Relaxed surfaces of MoLaBa38Bi16O16 (I4/mmm)

Miller indices refer to the conventional cell with roughly a = 15.2 Å, c = 20.9 Å. A slab's termination, or an adsorbate's site, needn't be the most stable one. Unless it was free, the lattice is the bulk crystal's, which may come from another functional.

A (110) slab (76 Ba, 32 Bi, 2 La, 2 Mo and 32 O atoms, net moment 3.9 μB), relaxed in r2SCAN+rVV10 with the first 72 atoms held:
144
Lattice="14.9796 0 0 0.3833 14.9747 0 0 0 34.7609" pbc="T T F"
Mo 0 0 13.388
Ba 11.239 0.048 13.388
O 13.484 1.534 13.388
O 5.63 1.962 13.388
Ba 7.814 3.466 13.388
Ba 15.028 3.741 13.388
Ba 3.93 3.831 13.388
O 2.105 5.578 13.388
O 9.267 5.861 13.388
Ba 11.698 7.252 13.388
La 7.681 7.487 13.388
Ba 3.664 7.723 13.388
O 6.096 9.114 13.388
O 13.258 9.397 13.388
Ba 11.433 11.144 13.388
Ba 0.335 11.234 13.388
Ba 7.549 11.509 13.388
O 9.733 13.013 13.388
O 1.879 13.44 13.388
Ba 4.124 14.927 13.388
Bi 9.504 1.862 16.01
Ba 13.133 1.894 16.033
Bi 13.259 5.522 16.01
Bi 5.821 5.674 15.987
Bi 9.542 9.301 15.987
Bi 2.104 9.453 16.01
Ba 2.229 13.081 16.033
Bi 5.859 13.113 16.01
Ba 5.914 1.621 16.064
Bi 1.966 1.917 16.134
Ba 9.756 5.359 16.1
Ba 1.772 5.87 16.064
Ba 13.591 9.104 16.064
Ba 5.607 9.616 16.1
Bi 13.397 13.058 16.134
Ba 9.449 13.353 16.064
Ba 7.681 7.487 18.627
Ba 7.836 3.495 18.749
O 9.444 5.679 18.714
Ba 11.669 7.231 18.749
Ba 3.694 7.744 18.749
O 5.919 9.295 18.714
Ba 7.527 11.48 18.749
Ba 10.993 0.257 18.755
O 13.217 1.808 18.789
O 5.625 1.913 18.752
Ba 3.841 3.744 18.752
Ba 14.825 3.992 18.755
O 2.057 5.574 18.752
O 13.306 9.401 18.752
Ba 0.538 10.982 18.755
Ba 11.522 11.231 18.752
O 9.738 13.061 18.752
O 2.146 13.167 18.789
Ba 4.37 14.718 18.755
Ba 0 0 18.876
Ba 5.909 1.617 21.439
Ba 12.905 2.129 21.403
Bi 5.715 5.571 21.369
Ba 1.768 5.866 21.439
Ba 13.595 9.109 21.439
Bi 9.648 9.404 21.369
Ba 2.458 12.846 21.403
Ba 9.454 13.358 21.439
Bi 1.861 1.814 21.516
Bi 9.402 1.965 21.493
Ba 9.528 5.593 21.47
Bi 13.158 5.626 21.493
Bi 2.205 9.349 21.493
Ba 5.835 9.381 21.47
Bi 5.96 13.009 21.493
Bi 13.502 13.161 21.516
Ba 0 0 7.174
Ba 3.989 3.888 7.872
Ba 11.374 11.087 7.872
Ba 11.118 0.008 8.024
Ba 7.852 3.535 7.961
Ba 15.071 3.86 8.024
Ba 11.628 7.216 7.961
Ba 7.681 7.487 8.019
Ba 3.735 7.759 7.961
Ba 0.292 11.115 8.024
Ba 7.511 11.439 7.961
Ba 4.245 14.967 8.024
O 13.429 1.591 8.15
O 1.934 13.384 8.15
O 5.65 2.054 8.265
O 2.198 5.596 8.265
O 9.435 5.688 8.28
O 5.928 9.286 8.28
O 13.165 9.379 8.265
O 9.712 12.921 8.265
Bi 9.557 1.843 10.594
Bi 2.059 2.007 10.558
Bi 13.276 5.468 10.594
Bi 2.087 9.507 10.594
Bi 13.304 12.968 10.558
Bi 5.806 13.131 10.594
Ba 5.952 1.647 10.727
Ba 13.278 1.745 10.652
Ba 9.769 5.345 10.722
Ba 1.799 5.907 10.727
Ba 13.564 9.067 10.727
Ba 5.594 9.629 10.722
Ba 2.084 13.229 10.652
Ba 9.411 13.327 10.727
Bi 5.847 5.7 10.753
Bi 9.515 9.275 10.753
Ba 3.761 3.666 24.034
Ba 11.602 11.309 24.034
La 0 0 24.132
O 8.877 6.261 24.077
O 6.486 8.714 24.077
Ba 10.99 0.306 24.231
O 13.369 1.652 24.246
Ba 14.776 3.996 24.231
Ba 0.587 10.978 24.231
O 1.994 13.322 24.246
Ba 4.373 14.669 24.231
O 5.658 1.965 24.332
Ba 7.7 3.589 24.251
O 2.109 5.606 24.332
Ba 11.578 7.369 24.251
Ba 3.785 7.606 24.251
O 13.254 9.369 24.332
Ba 7.663 11.385 24.251
O 9.705 13.01 24.332
Mo 7.681 7.487 24.748
Bi 1.872 1.825 26.448
Bi 13.491 13.15 26.448
Bi 6.123 5.969 26.516
Bi 9.24 9.006 26.516
Ba 5.796 1.59 26.872
Bi 9.412 1.983 26.917
Bi 13.14 5.616 26.917
Ba 1.737 5.753 26.872
Ba 13.626 9.221 26.872
Bi 2.223 9.359 26.917
Bi 5.951 12.992 26.917
Ba 9.567 13.385 26.872
Ba 13.102 1.927 27.004
Ba 2.261 13.048 27.004
Ba 9.71 5.406 27.545
Ba 5.652 9.569 27.545

A (101) slab (76 Ba, 32 Bi, 2 La, 2 Mo and 32 O atoms), relaxed in r2SCAN+rVV10 with the first 64 atoms held:
144
Lattice="14.9796 0 0 -0.3833 26.163 0 0 0 27.9716" pbc="T T F"
Ba 10.14 3.73 12.243
Ba 8.197 7.037 12.243
Ba 2.458 16.811 12.243
Ba 0.516 20.119 12.243
Ba 12.052 0.487 12.262
Ba 6.297 10.287 12.262
Ba 4.37 13.568 12.262
Ba 13.595 23.369 12.262
Bi 13.642 3.711 12.428
Bi 9.887 10.106 12.428
Bi 5.96 16.792 12.428
Bi 2.205 23.187 12.428
Ba 8.065 0.44 12.542
Ba 4.313 6.829 12.542
Ba 0.431 6.88 12.468
Ba 13.517 10.106 12.468
Bi 2.35 10.176 12.544
Ba 0.383 13.521 12.542
Ba 11.611 19.91 12.542
Ba 7.73 19.962 12.468
Ba 5.835 23.188 12.468
Bi 9.648 23.257 12.544
Bi 6.204 3.643 12.566
Bi 13.502 16.724 12.566
Ba 4.078 0.193 12.683
Ba 2.155 3.467 12.683
Ba 11.376 13.275 12.683
Ba 9.454 16.548 12.683
O 2.488 5.829 13.974
O 6.008 12.324 14.04
O 13.601 12.415 13.974
O 9.786 18.91 13.974
O 13.306 25.405 14.04
O 5.919 25.496 13.974
O 9.65 5.666 14.207
O 1.969 18.748 14.207
Ba 13.974 1.616 15.335
Ba 12.082 4.87 15.347
Ba 10.14 8.178 15.347
Ba 8.219 11.416 15.335
Ba 6.293 14.697 15.335
Ba 4.4 17.952 15.347
Ba 2.458 21.259 15.347
Ba 0.538 24.498 15.335
Bi 13.642 8.011 15.429
Bi 5.96 21.092 15.429
Bi 9.926 1.567 15.54
La 8.065 4.736 15.54
Bi 6.204 7.905 15.54
Ba 4.224 11.276 15.54
Bi 2.244 14.648 15.54
La 0.383 17.817 15.54
Bi 13.502 20.986 15.54
Ba 11.522 24.358 15.54
Ba 5.99 1.293 15.734
Bi 2.487 1.461 15.651
Ba 4.048 4.601 15.734
Ba 2.155 7.856 15.746
Ba 0.229 11.136 15.746
Ba 13.288 14.375 15.734
Bi 9.786 14.542 15.651
Ba 11.346 17.682 15.734
Ba 9.454 20.937 15.746
Ba 7.527 24.218 15.746
O 6.502 3.825 8.626
O 13.801 16.907 8.626
O 1.904 9.925 8.821
O 9.203 23.007 8.821
Ba 8.53 2.697 8.963
Ba 6.507 6.146 8.959
Ba 0.848 15.779 8.963
Ba 13.805 19.228 8.959
Ba 4.008 8.912 9.297
Bi 5.842 12.225 9.292
Ba 2.06 12.258 9.291
Ba 11.307 21.993 9.297
Ba 9.359 25.34 9.291
Bi 13.14 25.306 9.292
Ba 4.543 2.669 9.421
Bi 10.036 5.895 9.356
Ba 11.841 15.751 9.421
Bi 2.355 18.976 9.356
Ba 13.573 5.853 9.48
Ba 11.717 9.004 9.48
Ba 5.891 18.935 9.48
Ba 4.036 22.085 9.48
Bi 2.285 5.555 9.624
Bi 13.268 12.368 9.624
Bi 9.584 18.636 9.624
Bi 5.587 25.449 9.624
Ba 0.284 2.273 9.689
Ba 9.42 12.224 9.689
Ba 7.582 15.355 9.689
Ba 1.739 25.305 9.689
Mo 0.39 9.043 9.758
Mo 7.688 22.125 9.758
O 13.65 8.02 10.674
O 5.969 21.101 10.674
O 2.315 1.359 10.754
O 9.613 14.44 10.754
O 9.848 1.443 11.011
O 6.058 7.896 11.012
O 2.167 14.525 11.011
O 13.357 20.978 11.012
O 6.46 3.792 16.875
O 13.758 16.874 16.875
O 2.419 10.216 17.044
O 9.717 23.297 17.044
O 13.775 3.708 17.297
O 9.953 10.218 17.297
O 6.094 16.79 17.297
O 2.272 23.3 17.297
Ba 13.965 5.957 18.278
Ba 12.009 9.289 18.281
Ba 6.284 19.039 18.278
Ba 4.328 22.37 18.281
Ba 0.806 2.741 18.396
Bi 10.079 5.916 18.365
Ba 10.087 12.446 18.395
Bi 6.311 12.498 18.445
Ba 8.104 15.822 18.396
Bi 2.398 18.997 18.365
Ba 2.405 25.527 18.395
Bi 13.609 25.58 18.445
Ba 11.736 2.468 18.672
Bi 2.432 5.798 18.742
Ba 7.878 9.039 18.672
Bi 13.547 12.378 18.742
Ba 4.054 15.55 18.672
Bi 9.73 18.879 18.742
Ba 0.197 22.121 18.672
Bi 5.865 25.46 18.742
Ba 7.862 2.47 18.909
Ba 5.989 5.653 18.915
Ba 0.181 15.552 18.909
Ba 13.287 18.735 18.915
Ba 3.931 8.994 18.977
Ba 2.088 12.123 18.984
Ba 11.229 22.075 18.977
Ba 9.386 25.204 18.984
O 9.803 1.33 19.486
O 5.943 7.904 19.486
O 2.121 14.412 19.486
O 13.241 20.986 19.486

A (001) slab (76 Ba, 32 Bi, 2 La, 2 Mo and 32 O atoms, net moment 1.5 μB), relaxed in r2SCAN+rVV10 with the first 48 atoms held:
144
Lattice="21.4537 0 0 0 21.4537 0 0 0 26.2558" pbc="T T F"
O 0 0 12.185
O 10.727 10.727 12.185
O 10.727 0 12.314
O 0 10.727 12.314
O 5.4 0 12.567
O 16.053 0 12.567
O 10.727 5.326 12.567
O 0 5.4 12.567
O 5.363 5.363 12.598
O 16.09 5.363 12.598
O 5.326 10.727 12.567
O 16.127 10.727 12.567
O 0 16.053 12.567
O 5.363 16.09 12.598
O 10.727 16.127 12.567
O 16.09 16.09 12.598
Ba 2.645 0 12.688
Ba 18.808 0 12.688
Ba 0 2.645 12.688
Ba 10.727 8.081 12.688
Ba 8.081 10.727 12.688
Ba 13.372 10.727 12.688
Ba 10.727 13.372 12.688
Ba 0 18.808 12.688
Ba 8.015 0 13.015
Ba 13.439 0 13.015
Ba 5.366 2.676 13.009
Ba 10.727 2.712 13.015
Ba 16.087 2.676 13.009
Ba 2.676 5.366 13.009
Ba 8.051 5.36 13.009
Ba 13.403 5.36 13.009
Ba 18.778 5.366 13.009
Ba 0 8.015 13.015
Ba 5.36 8.051 13.009
Ba 16.093 8.051 13.009
Ba 2.712 10.727 13.015
Ba 18.742 10.727 13.015
Ba 0 13.439 13.015
Ba 5.36 13.403 13.009
Ba 16.093 13.403 13.009
Ba 2.676 16.087 13.009
Ba 8.051 16.093 13.009
Ba 13.403 16.093 13.009
Ba 18.778 16.087 13.009
Ba 10.727 18.742 13.015
Ba 5.366 18.778 13.009
Ba 16.087 18.778 13.009
O 0 0 8.484
Ba 5.419 0 10.004
Ba 16.035 0 10.004
Ba 10.727 5.276 10.009
Ba 0 5.42 10.007
Ba 5.277 10.727 10.011
Ba 16.177 10.727 10.011
Ba 0 16.034 10.007
Ba 10.727 16.177 10.009
Ba 5.357 5.358 10.07
Ba 16.097 5.358 10.07
Ba 5.357 16.095 10.07
Ba 16.097 16.095 10.07
Mo 0 0 10.165
La 10.727 0 10.216
La 0 10.727 10.215
Mo 10.727 10.727 10.215
Bi 2.663 2.661 10.419
Bi 18.79 2.661 10.419
Bi 8.035 8.03 10.398
Bi 13.418 8.03 10.398
Bi 8.035 13.423 10.398
Bi 13.418 13.423 10.398
Bi 2.663 18.793 10.419
Bi 18.79 18.793 10.419
Bi 8.141 2.582 10.521
Bi 13.313 2.582 10.521
Bi 2.582 8.143 10.52
Bi 18.872 8.143 10.52
Bi 2.582 13.311 10.52
Bi 18.872 13.311 10.52
Bi 8.141 18.872 10.521
Bi 13.313 18.872 10.521
Bi 2.63 2.65 15.389
Bi 18.824 2.65 15.389
Bi 8.056 8.128 15.368
Bi 13.397 8.128 15.368
Bi 8.056 13.326 15.368
Bi 13.397 13.326 15.368
Bi 2.63 18.804 15.389
Bi 18.824 18.804 15.389
Bi 8.064 2.691 15.549
Bi 13.389 2.691 15.549
Bi 2.671 8.033 15.52
Bi 18.783 8.033 15.52
Bi 2.671 13.42 15.52
Bi 18.783 13.42 15.52
Bi 8.064 18.763 15.549
Bi 13.389 18.763 15.549
Ba 2.28 0 17.552
Ba 19.174 0 17.552
Ba 0 3.032 17.602
Ba 2.991 5.317 17.628
Ba 18.462 5.317 17.628
Ba 7.67 5.48 17.649
Ba 13.784 5.48 17.649
Ba 10.727 7.788 17.568
Ba 5.411 8.458 17.625
Ba 16.043 8.458 17.625
Ba 5.411 12.996 17.625
Ba 16.043 12.996 17.625
Ba 10.727 13.666 17.568
Ba 7.67 15.973 17.649
Ba 13.784 15.973 17.649
Ba 2.991 16.136 17.628
Ba 18.462 16.136 17.628
Ba 0 18.422 17.602
Ba 8.196 0 17.699
Ba 13.258 0 17.699
Ba 5.29 2.401 17.651
Ba 16.164 2.401 17.651
Ba 10.727 3.195 17.686
Ba 0 7.729 17.712
Ba 2.333 10.727 17.666
Ba 8.417 10.727 17.674
Ba 13.037 10.727 17.674
Ba 19.12 10.727 17.666
Ba 0 13.725 17.712
Ba 10.727 18.259 17.686
Ba 5.29 19.053 17.651
Ba 16.164 19.053 17.651
O 0 0 17.96
O 5.351 5.022 18.046
O 16.103 5.022 18.046
O 10.727 5.428 18.049
O 10.727 10.727 17.975
O 10.727 16.026 18.049
O 5.351 16.432 18.046
O 16.103 16.432 18.046
O 5.896 0 18.088
O 15.558 0 18.088
O 0 5.379 18.1
O 5.021 10.727 18.063
O 16.433 10.727 18.063
O 0 16.074 18.1
O 0 10.727 18.264
